Relaxed point defects in YSi3 (I4/mmm)

Each is one defect in a periodic cell, named by the atoms that it adds and removes. Nearby atoms may have rearranged, and its site needn't be the most stable one. Unless it was free, the lattice is the bulk crystal's, which may come from another functional.

One interstitial Ni atom (NiSi48Y16), relaxed in r2SCAN with the lattice free:
65
Lattice="7.2225 7.2225 0 -7.2225 0 -10.8705 -14.445 14.445 -21.741" pbc="T T T"
Si -15.781 15.799 -28.386
Si -13.042 20.282 -28.436
Si -13.201 18.082 -27.183
Si -10.841 20.442 -27.183
Si -15.781 13.123 -25.98
Si -15.781 15.799 -25.98
Si -13.105 15.799 -25.98
Y -10.832 18.072 -25.311
Y -14.443 10.879 -24.46
Y -10.86 14.461 -24.46
Y -14.443 14.461 -23.608
Si -9.481 16.722 -22.956
Si -12.186 12.204 -22.939
Si -12.186 16.718 -22.939
Si -9.478 19.426 -22.939
Si -14.443 9.61 -21.765
Si -9.592 14.461 -21.765
Si -12.071 14.461 -21.731
Si -7.22 19.312 -21.731
Si -12.186 9.496 -20.556
Si -9.478 12.204 -20.556
Si -9.478 16.718 -20.556
Si -12.182 12.2 -20.54
Y -7.22 14.461 -19.888
Y -10.86 7.239 -19.036
Y -7.22 10.879 -19.036
Y -10.803 14.461 -19.036
Y -7.22 18.044 -19.036
Y -10.832 10.85 -18.184
Si -8.622 8.64 -17.566
Si -8.558 13.123 -17.516
Si -5.882 13.123 -17.516
Si -5.882 15.799 -17.516
Si -10.822 5.997 -16.312
Ni -7.22 7.239 -16.312
Si -10.822 8.48 -16.313
Si -8.462 10.84 -16.313
Si -5.979 10.84 -16.312
Si -8.622 5.837 -15.059
Si -8.622 8.64 -15.059
Si -5.819 8.64 -15.059
Si -5.882 13.123 -15.109
Y -3.609 10.85 -14.441
Y -7.22 7.239 -12.771
Si -4.959 4.978 -12.085
Si -4.959 9.5 -12.085
Si -2.255 9.496 -12.069
Si -2.259 12.2 -12.085
Si -7.22 4.867 -10.894
Si -4.848 7.239 -10.894
Si -2.37 7.239 -10.86
Si 0.002 9.611 -10.86
Si -4.959 2.277 -9.669
Si -4.963 4.981 -9.686
Si -2.259 4.978 -9.669
Si -2.259 9.5 -9.669
Y 0.002 7.239 -8.983
Y -3.609 3.627 -7.314
Si -1.399 5.837 -6.695
Si 1.403 8.64 -6.695
Si -1.239 3.637 -5.442
Si 3.604 8.48 -5.442
Si 1.403 5.837 -4.189
Y 0.002 3.599 -2.718
Y 3.642 7.239 -2.718

One interstitial Li atom (LiSi48Y16), relaxed in r2SCAN with the lattice free:
65
Lattice="7.2556 7.2556 0 -7.2556 0 -10.8168 -14.5112 14.5111 -21.6337" pbc="T T T"
Si -15.845 15.863 -28.259
Si -13.006 20.28 -28.294
Si -18.087 13.289 -27.049
Si -13.271 18.105 -27.049
Si -15.845 13.192 -25.839
Si -15.845 15.863 -25.839
Si -13.173 15.863 -25.839
Y -10.881 18.155 -25.177
Y -14.509 10.949 -24.336
Y -10.931 14.527 -24.336
Y -14.509 14.527 -23.463
Si -9.519 16.793 -22.863
Si -12.244 12.263 -22.824
Si -12.244 16.792 -22.824
Si -9.518 19.518 -22.824
Si -14.509 9.655 -21.666
Si -9.636 14.527 -21.666
Si -12.126 14.527 -21.615
Si -7.253 19.4 -21.615
Si -12.244 9.536 -20.457
Si -9.518 12.263 -20.457
Si -9.518 16.792 -20.457
Si -12.243 12.262 -20.418
Y -7.253 14.527 -19.817
Y -10.931 7.272 -18.944
Y -7.253 10.949 -18.944
Y -10.832 14.527 -18.944
Y -7.253 18.106 -18.945
Y -10.881 10.9 -18.104
Si -8.756 8.775 -17.477
Si -8.589 13.192 -17.442
Si -5.918 13.192 -17.442
Si -5.918 15.863 -17.442
Li -7.253 7.272 -16.232
Si -8.492 10.95 -16.232
Si -6.015 10.95 -16.232
Si -3.676 13.289 -16.232
Si -3.676 15.766 -16.232
Si -8.756 5.769 -14.987
Si -8.756 8.775 -14.987
Si -5.75 8.775 -14.987
Si -5.918 13.192 -15.022
Y -3.626 10.9 -14.36
Y -7.253 7.272 -12.782
Si -4.988 5.006 -12.046
Si -4.988 9.537 -12.046
Si -2.262 9.536 -12.007
Si -2.263 12.262 -12.046
Si -7.253 4.889 -10.849
Si -4.87 7.272 -10.849
Si -2.381 7.272 -10.798
Si 0.002 9.655 -10.798
Si -4.988 2.282 -9.601
Si -4.989 5.007 -9.64
Si -2.263 5.006 -9.601
Si -2.263 9.537 -9.601
Y 0.002 7.272 -8.865
Y -3.626 3.644 -7.287
Si -1.501 5.769 -6.66
Si 1.505 8.775 -6.66
Si -3.575 1.255 -5.415
Si -1.236 3.594 -5.415
Si 1.505 5.769 -4.17
Y 0.002 3.595 -2.703
Y 3.679 7.272 -2.703

One interstitial Fe atom (FeSi48Y16), relaxed in r2SCAN with the lattice free:
65
Lattice="7.2057 7.2057 0 -7.2057 0 -10.9039 -14.4114 14.4114 -21.8077" pbc="T T T"
Si -15.76 15.77 -28.468
Si -18.016 13.189 -27.266
Si -13.18 18.025 -27.266
Si -15.76 13.067 -26.065
Si -15.76 15.77 -26.065
Si -13.058 15.77 -26.065
Y -10.806 18.022 -25.398
Y -14.409 10.848 -24.524
Y -10.839 14.419 -24.524
Y -14.409 14.419 -23.697
Si -12.159 12.168 -23.013
Si -12.159 16.669 -23.013
Si -9.458 16.673 -23.023
Si -9.454 19.374 -23.013
Si -14.409 9.579 -21.829
Si -12.043 14.419 -21.8
Si -9.57 14.419 -21.829
Si -7.204 19.258 -21.8
Si -12.159 9.463 -20.616
Si -12.155 12.164 -20.606
Si -9.454 12.168 -20.616
Si -9.454 16.669 -20.616
Y -7.204 14.419 -19.932
Y -10.839 7.213 -19.105
Y -7.204 10.848 -19.105
Y -10.774 14.419 -19.105
Y -7.204 17.989 -19.105
Y -10.806 10.816 -18.231
Si -8.575 8.584 -17.626
Si -8.555 13.067 -17.564
Si -5.852 13.067 -17.564
Si -5.852 15.77 -17.564
Si -10.803 5.983 -16.363
Si -10.803 8.443 -16.363
Si -8.433 10.812 -16.363
Si -5.974 10.812 -16.363
Si -5.852 13.067 -15.161
Si -8.575 5.842 -15.099
Si -8.575 8.584 -15.099
Si -5.832 8.584 -15.099
Y -3.601 10.816 -14.494
Y -7.204 7.213 -12.798
Si -4.949 4.958 -12.119
Si -4.949 9.468 -12.119
Si -2.248 9.463 -12.109
Si -2.252 12.164 -12.119
Si -7.204 4.846 -10.925
Si -4.837 7.213 -10.925
Si -2.364 7.213 -10.896
Si 0.002 9.579 -10.896
Si -4.949 2.262 -9.702
Si -4.953 4.963 -9.712
Si -2.252 4.958 -9.702
Si -2.252 9.468 -9.702
Y 0.002 7.213 -9.024
Y -3.601 3.61 -7.327
Si -1.369 5.842 -6.722
Si 1.373 5.842 -6.722
Si 1.373 8.584 -6.722
Si -3.604 1.237 -5.459
Si -1.227 3.614 -5.459
Fe 0.002 7.213 -5.459
Si 1.373 5.842 -4.195
Y 0.002 3.578 -2.717
Y 3.637 7.213 -2.717
